Relaxed structures: Fm-3m Cu(111) on P63/mmc Nb2GaC(0001)

13 cells of Cu(111) on 9 of Nb2GaC(0001), with [4-1-3] along [11-20]; the film is strained by +3.1% and +3.1% in the plane and −2.0% along its normal. The learned potential PET-MAD placed the film on the substrate, for up to three pairs of terminations. DFT then relaxed up to 6 Å on each side of the interface, with the rest of the substrate held and the rest of the film rigid, and the same atoms of each slab alone.

The strained slab of Fm-3m Cu(111) alone (Cu78), relaxed in r2SCAN+rVV10:
78
Lattice="9.3785 0 0 -4.6892 8.122 0 0 0 23.04" pbc="T T F"
Cu 2.233 0.228 6.548
Cu 4.758 0.853 6.548
Cu 7.283 1.477 6.548
Cu 0.43 2.102 6.548
Cu 2.955 2.727 6.548
Cu 5.48 3.352 6.548
Cu -1.374 3.977 6.548
Cu 1.151 4.601 6.548
Cu 3.676 5.226 6.548
Cu -3.177 5.851 6.548
Cu -0.652 6.476 6.548
Cu 1.873 7.1 6.548
Cu 4.398 7.725 6.548
Cu 7.644 0.021 8.528
Cu 0.79 0.645 8.528
Cu 3.315 1.27 8.528
Cu 5.84 1.895 8.528
Cu -1.014 2.52 8.528
Cu 1.511 3.144 8.528
Cu 4.036 3.769 8.528
Cu 6.561 4.394 8.528
Cu -0.292 5.019 8.528
Cu 2.233 5.644 8.528
Cu 4.758 6.268 8.528
Cu -2.096 6.893 8.528
Cu 0.429 7.518 8.528
Cu 6.2 0.439 10.521
Cu 8.725 1.064 10.521
Cu 1.871 1.689 10.521
Cu 4.396 2.313 10.521
Cu 6.921 2.938 10.521
Cu 0.068 3.563 10.521
Cu 2.593 4.188 10.521
Cu 5.118 4.813 10.521
Cu -1.736 5.437 10.521
Cu 0.789 6.062 10.521
Cu 3.314 6.687 10.521
Cu -3.539 7.312 10.521
Cu -1.014 7.936 10.521
Cu 2.232 0.233 12.515
Cu 4.756 0.858 12.515
Cu 7.282 1.482 12.515
Cu 0.428 2.107 12.515
Cu 2.953 2.732 12.515
Cu 5.478 3.357 12.515
Cu -1.376 3.982 12.515
Cu 1.149 4.606 12.515
Cu 3.674 5.231 12.515
Cu -3.179 5.856 12.515
Cu -0.654 6.481 12.515
Cu 1.871 7.105 12.515
Cu 4.396 7.73 12.515
Cu 7.646 0.019 14.511
Cu 0.793 0.644 14.511
Cu 3.318 1.269 14.511
Cu 5.843 1.893 14.511
Cu -1.011 2.518 14.511
Cu 1.514 3.143 14.511
Cu 4.039 3.768 14.511
Cu 6.564 4.393 14.511
Cu -0.289 5.017 14.511
Cu 2.236 5.642 14.511
Cu 4.761 6.267 14.511
Cu -2.093 6.892 14.511
Cu 0.432 7.516 14.511
Cu 6.203 0.437 16.492
Cu 8.728 1.062 16.492
Cu 1.875 1.686 16.492
Cu 4.4 2.311 16.492
Cu 6.925 2.936 16.492
Cu 0.071 3.561 16.492
Cu 2.596 4.185 16.492
Cu 5.121 4.81 16.492
Cu -1.732 5.435 16.492
Cu 0.793 6.06 16.492
Cu 3.318 6.684 16.492
Cu -3.536 7.309 16.492
Cu -1.011 7.934 16.492

The interface (C18Cu78Ga18Nb36), relaxed in r2SCAN+rVV10:
150
Lattice="9.3785 0 0 -4.6892 8.122 0 0 0 38.4" pbc="T T F"
Nb 0.003 1.804 7.534
Nb 3.129 1.804 7.534
Nb 6.255 1.804 7.534
Nb -1.56 4.512 7.534
Nb 1.566 4.512 7.534
Nb 4.692 4.512 7.534
Nb -3.123 7.219 7.534
Nb 0.003 7.219 7.534
Nb 3.129 7.219 7.534
C -1.56 2.706 8.697
C 1.566 2.706 8.697
C 4.692 2.706 8.697
C -3.123 5.413 8.697
C 0.003 5.413 8.697
C 3.129 5.413 8.697
C -4.686 8.121 8.697
C -1.56 8.121 8.697
C 1.566 8.121 8.697
Nb 1.567 0.903 9.908
Nb 4.693 0.903 9.908
Nb 7.819 0.903 9.908
Nb 0.004 3.61 9.908
Nb 3.13 3.61 9.908
Nb 6.256 3.61 9.908
Nb -1.559 6.317 9.908
Nb 1.567 6.317 9.908
Nb 4.693 6.317 9.908
Ga 0 1.805 12.07
Ga 3.126 1.805 12.07
Ga 6.252 1.805 12.07
Ga -1.563 4.512 12.07
Ga 1.563 4.512 12.07
Ga 4.689 4.512 12.07
Ga -3.126 7.22 12.07
Ga 0 7.22 12.07
Ga 3.126 7.22 12.07
Nb 1.571 0.902 14.21
Nb 4.697 0.9 14.22
Nb 7.81 0.91 14.213
Nb -0.003 3.618 14.227
Nb 3.123 3.603 14.218
Nb 6.247 3.617 14.22
Nb -1.556 6.314 14.23
Nb 1.554 6.311 14.23
Nb 4.684 6.313 14.213
C 9.373 0 15.415
C -1.572 2.733 15.442
C 1.559 2.697 15.445
C 3.103 5.398 15.441
C 6.237 5.419 15.448
C -1.544 8.114 15.443
C 6.257 0.005 15.451
C 4.685 2.709 15.452
C -0.003 5.412 15.478
Nb -0.03 1.795 16.633
Nb -3.134 7.248 16.635
Nb 3.135 7.207 16.637
Nb 3.113 1.798 16.652
Nb 6.253 1.81 16.657
Nb -1.589 4.526 16.682
Nb 1.553 4.488 16.679
Nb 4.674 4.528 16.66
Nb 0.007 7.226 16.681
Ga 7.791 0.749 18.821
Ga 1.431 1.008 18.823
Ga 4.834 6.392 18.821
Ga 4.898 0.953 18.855
Ga -0.43 3.406 18.877
Ga 3.089 3.394 18.86
Ga 6.089 3.758 18.859
Ga 1.959 6.043 18.872
Ga -1.537 6.789 18.877
Cu -0.278 1.504 20.79
Cu 4.676 2.702 20.824
Cu 3.51 7.13 20.79
Cu -3.251 7.6 20.789
Cu 3.932 0.126 20.925
Cu 6.453 0.889 20.903
Cu 2.216 2.078 20.907
Cu 7.289 3.346 20.927
Cu 2.817 4.642 20.928
Cu 5.362 5.148 20.898
Cu 0.414 3.992 21.023
Cu -1.447 5.749 21.015
Cu 1.008 6.492 21.011
Cu 9.367 0 22.849
Cu 2.479 0.602 22.905
Cu 5.006 1.252 22.894
Cu 7.6 1.861 22.907
Cu 0.735 2.484 22.934
Cu 3.245 3.156 22.897
Cu 5.78 3.728 22.894
Cu 3.951 5.665 22.908
Cu -2.927 6.233 22.927
Cu 2.15 7.534 22.933
Cu -1.067 4.354 22.991
Cu 1.44 5.037 22.991
Cu -0.407 6.867 22.986
Cu 7.947 0.417 24.919
Cu 1.07 1.038 24.921
Cu 3.592 1.675 24.906
Cu 6.13 2.284 24.905
Cu -0.722 2.902 24.939
Cu 1.805 3.54 24.928
Cu 4.336 4.176 24.906
Cu -2.538 4.793 24.927
Cu 2.539 6.058 24.94
Cu 5.044 6.684 24.917
Cu -1.827 7.3 24.937
Cu 0.719 7.927 24.928
Cu -0.004 5.422 24.961
Cu 3.98 0.225 26.929
Cu 6.505 0.85 26.929
Cu -0.348 1.474 26.929
Cu 2.177 2.099 26.929
Cu 4.702 2.724 26.929
Cu 7.227 3.349 26.929
Cu 0.373 3.974 26.929
Cu 2.898 4.598 26.929
Cu 5.423 5.223 26.929
Cu -1.43 5.848 26.929
Cu 1.095 6.473 26.929
Cu 3.62 7.097 26.929
Cu -3.234 7.722 26.929
Cu 0.017 0.011 28.925
Cu 2.542 0.636 28.925
Cu 5.067 1.261 28.925
Cu 7.591 1.886 28.925
Cu 0.738 2.51 28.925
Cu 3.263 3.135 28.925
Cu 5.788 3.76 28.925
Cu -1.065 4.385 28.925
Cu 1.46 5.009 28.925
Cu 3.984 5.634 28.925
Cu -2.869 6.259 28.925
Cu -0.344 6.884 28.925
Cu 2.181 7.509 28.925
Cu 7.952 0.429 30.906
Cu 1.099 1.054 30.906
Cu 3.624 1.678 30.906
Cu 6.149 2.303 30.906
Cu -0.705 2.928 30.906
Cu 1.82 3.553 30.906
Cu 4.345 4.177 30.906
Cu -2.508 4.802 30.906
Cu 0.017 5.427 30.906
Cu 2.542 6.052 30.906
Cu 5.067 6.677 30.906
Cu -1.787 7.301 30.906
Cu 0.738 7.926 30.906
